Relaxed structures: Pm-3m SrTiO3(100) on I-42m Ag2ZnSnS4(001)

2 cells of SrTiO3(100) on 1 of Ag2ZnSnS4(001), with [01-1] along [100]; the film is strained by −1.2% and −1.2% in the plane and +1.0% along its normal. The learned potential PET-MAD placed the film on the substrate, for up to three pairs of terminations. DFT then relaxed up to 6 Å on each side of the interface, with the rest of the substrate held and the rest of the film rigid, and the same atoms of each slab alone.

The interface (8 Ag, 30 O, 16 S, 4 Sn, 10 Sr, 10 Ti and 4 Zn atoms), relaxed in r2SCAN+rVV10:
82
Lattice="5.4507 0 0 0 5.4507 0 0 0 56" pbc="T T F"
Ag 2.716 0.005 7.084
S 1.13 1.625 7.495
S 4.308 3.839 7.491
Sn 5.448 0.004 8.941
Zn 2.724 2.728 8.882
S 4.025 1.396 10.331
S 1.421 4.066 10.33
Ag 2.725 0 11.972
Ag 0 2.725 11.972
S 1.328 1.328 13.611
S 4.122 4.122 13.611
Zn 0 0 15.01
Sn 2.725 2.725 15.01
S 4.122 1.328 16.409
S 1.328 4.122 16.409
Ag 2.725 0 18.048
Ag 0 2.725 18.048
S 1.397 1.397 19.687
S 4.054 4.054 19.687
Sn 0 0 21.086
Zn 2.725 2.725 21.086
S 4.054 1.397 22.485
S 1.397 4.054 22.485
Ag 2.725 0 24.124
Ag 0 2.725 24.124
S 4.127 4.128 25.743
S 1.346 1.347 25.786
Sn 2.761 2.762 27.19
Zn 5.439 5.439 27.158
S 4.06 1.263 28.575
S 1.267 4.068 28.573
Ag 1.263 1.295 29.503
O 5.449 0.002 31.223
O 2.631 2.636 31.242
Ti 3.966 1.295 31.298
O 5.38 2.703 31.319
Ti 1.248 4.017 31.298
O 2.701 5.382 31.32
Sr 4.001 4.031 33.118
Sr 1.273 1.304 33.158
O 4.03 1.311 33.196
O 1.295 4.044 33.196
O 2.525 0.081 35.169
Ti 4.003 1.311 35.173
O 0.067 2.539 35.17
O 2.791 2.807 35.155
Ti 1.277 4.034 35.173
O 5.25 5.267 35.159
Sr 1.289 1.311 37.124
O 4.014 1.311 37.124
O 1.289 4.036 37.124
Sr 4.014 4.036 37.124
Ti 4.014 1.311 39.094
O 2.652 2.674 39.094
O 5.377 2.674 39.094
Ti 1.289 4.036 39.094
O 2.652 5.399 39.094
O 5.377 5.399 39.094
Sr 1.289 1.311 41.064
O 4.014 1.311 41.064
O 1.289 4.036 41.064
Sr 4.014 4.036 41.064
Ti 4.014 1.311 43.034
O 2.652 2.674 43.034
O 5.377 2.674 43.034
Ti 1.289 4.036 43.034
O 2.652 5.399 43.034
O 5.377 5.399 43.034
Sr 1.293 1.314 44.947
Sr 4.019 4.039 44.947
O 4.014 1.309 44.984
O 1.289 4.034 44.984
Ti 4.021 1.313 47.006
O 2.651 2.671 46.962
O 5.377 2.672 46.963
Ti 1.296 4.039 47.006
O 2.652 5.397 46.963
O 5.376 5.396 46.962
Sr 1.296 1.315 48.733
Sr 4.021 4.04 48.733
O 4.013 1.308 48.925
O 1.287 4.033 48.925

The strained slab of Pm-3m SrTiO3(100) alone (30 O, 10 Sr and 10 Ti atoms), relaxed in r2SCAN+rVV10:
50
Lattice="5.4507 0 0 0 5.4507 0 0 0 30.72" pbc="T T F"
O 2.678 2.67 6.525
O 5.402 2.688 6.523
O 2.698 5.392 6.524
O 5.424 5.417 6.525
Ti 3.972 1.312 6.615
Ti 1.247 4.037 6.615
Sr 1.277 1.314 8.355
Sr 4.001 4.041 8.355
O 4.023 1.314 8.47
O 1.296 4.038 8.47
O 2.514 0.089 10.438
O 0.074 2.53 10.44
O 2.798 2.816 10.439
O 5.239 5.257 10.438
Ti 4.005 1.321 10.454
Ti 1.278 4.044 10.454
Sr 1.288 1.314 12.398
O 4.013 1.314 12.398
O 1.288 4.04 12.398
Sr 4.013 4.04 12.398
Ti 4.013 1.314 14.368
O 2.651 2.677 14.368
O 5.376 2.677 14.368
Ti 1.288 4.04 14.368
O 2.651 5.402 14.368
O 5.376 5.402 14.368
Sr 1.288 1.314 16.338
O 4.013 1.314 16.338
O 1.288 4.04 16.338
Sr 4.013 4.04 16.338
Ti 4.013 1.314 18.308
O 2.651 2.677 18.308
O 5.376 2.677 18.308
Ti 1.288 4.04 18.308
O 2.651 5.402 18.308
O 5.376 5.402 18.308
Sr 1.292 1.317 20.222
Sr 4.018 4.043 20.222
O 4.013 1.312 20.258
O 1.288 4.037 20.258
O 2.65 2.674 22.237
O 5.376 2.675 22.237
O 2.651 5.4 22.237
O 5.375 5.399 22.237
Ti 4.02 1.317 22.28
Ti 1.295 4.042 22.28
Sr 1.295 1.318 24.007
Sr 4.02 4.044 24.007
O 4.012 1.311 24.199
O 1.286 4.036 24.199

The interface (8 Ag, 30 O, 16 S, 4 Sn, 10 Sr, 10 Ti and 4 Zn atoms), relaxed in r2SCAN+rVV10:
82
Lattice="5.4507 0 0 0 5.4507 0 0 0 56" pbc="T T F"
Ag 2.716 0.005 6.897
S 1.13 1.625 7.309
S 4.308 3.839 7.304
Zn 2.724 2.728 8.695
Sn 5.448 0.004 8.754
S 4.025 1.396 10.144
S 1.421 4.066 10.143
Ag 2.725 0 11.785
Ag 0 2.725 11.785
S 1.328 1.328 13.424
S 4.122 4.122 13.424
Zn 0 0 14.823
Sn 2.725 2.725 14.823
S 4.122 1.328 16.222
S 1.328 4.122 16.222
Ag 2.725 0 17.861
Ag 0 2.725 17.861
S 1.397 1.397 19.5
S 4.054 4.054 19.5
Sn 0 0 20.899
Zn 2.725 2.725 20.899
S 4.054 1.397 22.298
S 1.397 4.054 22.298
Ag 2.725 0 23.937
Ag 0 2.725 23.937
S 1.321 1.349 25.593
S 4.148 4.13 25.559
Sn 2.753 2.756 26.965
Zn 5.438 5.446 26.997
S 3.919 1.177 28.387
S 1.43 4.225 28.382
Ag 0.558 2.082 29.309
O 1.035 1.659 31.408
O 3.746 4.428 31.479
Sr 3.666 1.706 31.567
Sr 1.014 4.477 31.567
Ti 3.726 4.436 33.345
O 5.222 0.213 33.425
O 2.481 0.463 33.418
Ti 0.986 1.714 33.42
O 4.963 2.92 33.402
O 2.229 3.184 33.4
O 1.003 1.708 35.372
Sr 3.724 1.703 35.415
Sr 1.004 4.431 35.415
O 3.729 4.417 35.397
O 2.365 0.339 37.343
O 5.09 0.339 37.343
Ti 1.002 1.701 37.343
O 2.365 3.064 37.343
O 5.09 3.064 37.343
Ti 3.728 4.427 37.343
O 1.002 1.701 39.313
Sr 3.728 1.701 39.313
Sr 1.002 4.427 39.313
O 3.728 4.427 39.313
O 2.365 0.339 41.283
O 5.09 0.339 41.283
Ti 1.002 1.701 41.283
O 2.365 3.064 41.283
O 5.09 3.064 41.283
Ti 3.728 4.427 41.283
O 1.002 1.701 43.253
Sr 3.728 1.701 43.253
Sr 1.002 4.427 43.253
O 3.728 4.427 43.253
O 2.372 0.339 45.206
O 5.099 0.335 45.208
Ti 0.992 1.701 45.188
O 2.374 3.06 45.208
O 5.097 3.064 45.206
Ti 3.717 4.426 45.188
O 1.006 1.7 47.17
O 3.732 4.425 47.17
Sr 3.727 1.704 47.267
Sr 1.001 4.429 47.267
Ti 1.002 1.704 49.02
Ti 3.727 4.429 49.02
O 2.37 0.336 49.118
O 5.096 0.336 49.121
O 2.371 3.062 49.121
O 5.095 3.062 49.118

The strained slab of Pm-3m SrTiO3(100) alone (30 O, 10 Sr and 10 Ti atoms), relaxed in r2SCAN+rVV10:
50
Lattice="5.4507 0 0 0 5.4507 0 0 0 30.72" pbc="T T F"
O 1 1.701 6.519
O 3.727 4.429 6.519
Sr 3.723 1.704 6.693
Sr 0.999 4.429 6.693
Ti 0.998 1.704 8.445
Ti 3.724 4.43 8.445
O 5.209 0.219 8.488
O 2.483 0.46 8.487
O 4.969 2.946 8.486
O 2.243 3.185 8.485
O 1 1.704 10.458
Sr 3.724 1.703 10.502
Sr 1 4.428 10.502
O 3.724 4.428 10.458
O 2.362 0.34 12.418
O 5.087 0.34 12.418
Ti 0.999 1.703 12.418
O 2.362 3.066 12.418
O 5.087 3.066 12.418
Ti 3.724 4.428 12.418
O 0.999 1.703 14.388
Sr 3.724 1.703 14.388
Sr 0.999 4.428 14.388
O 3.724 4.428 14.388
O 2.362 0.34 16.357
O 5.087 0.34 16.357
Ti 0.999 1.703 16.357
O 2.362 3.066 16.357
O 5.087 3.066 16.357
Ti 3.724 4.428 16.357
O 0.999 1.703 18.327
Sr 3.724 1.703 18.327
Sr 0.999 4.428 18.327
O 3.724 4.428 18.327
O 2.369 0.34 20.281
O 5.096 0.337 20.282
Ti 0.989 1.703 20.262
O 2.37 3.062 20.282
O 5.094 3.066 20.281
Ti 3.714 4.428 20.262
O 1.003 1.702 22.244
O 3.728 4.427 22.244
Sr 3.723 1.706 22.341
Sr 0.998 4.431 22.341
Ti 0.999 1.705 24.094
Ti 3.724 4.431 24.094
O 2.367 0.338 24.192
O 5.093 0.338 24.195
O 2.368 3.063 24.195
O 5.092 3.063 24.192
